CsCaAt3 (Cmcm)

The starting structure is a guess, made by putting other elements into another crystal's structure, with its cell estimated from like compounds, by learned potentials and a fit to DFT's volumes.

Method
r2SCAN: meta-GGA DFT (VASP), gave the structure
PBEsol: plane-wave DFT (VASP), relaxed for itself
PET-MAD-S 1.6: machine-learned potential, relaxed for itself

Computing times, on virtual CPUs of a shared Intel Xeon server
Method | k-points | One run
r2SCAN (VASP) | 6×6×2 | 5.6 min on 8 CPUs
PBEsol (VASP) | 6×6×2 | 5.5 min on 2 CPUs
LAK (VASP) | 6×6×2 | 20 min on 4 CPUs
TASK (VASP) | 6×6×2 | 12 min on 4 CPUs
r2SCAN0 (VASP) | 3×3×1 | 4.6 min on 8 CPUs
HSE06 (VASP) | 3×3×1 | 3.7 min on 8 CPUs
PET-MAD-S 1.6 | n/a | under 1 s on 1 CPU
One run is the wall time to compute the 10-atom cell from scratch, at fixed geometry with those k-points, plus any analysis of its bands, orbitals and charges, which differs between methods.

Properties
Formation energy (eV/atom): r2SCAN gives −1.867, PBEsol gives −1.557, PET-MAD-S 1.6 gives −1.683
Mean static permittivity: PBEsol gives 7.5
Bulk modulus (GPa): PBEsol gives 15, PET-MAD-S 1.6 gives 12
Mean electronic permittivity: PBEsol gives 4.27
Shear modulus (GPa): PBEsol gives 7, PET-MAD-S 1.6 gives 6

Stability
At 0 K, PBEsol finds no imaginary vibration at the zone centre.

Structure
Orthorhombic, Cmcm (No. 63), with a = 4.783 Å, b = 16.200 Å, c = 12.486 Å
Ca 4a (0, 0, 0)
Cs 4c (0, 0.7473, 1/4)
At 4c (0, 0.0512, 1/4), 8f (0, 0.3662, 0.0419)

Cs has 8 At at 3.98 to 4.08 Å; Ca has 6 At at 3.23 to 3.27 Å.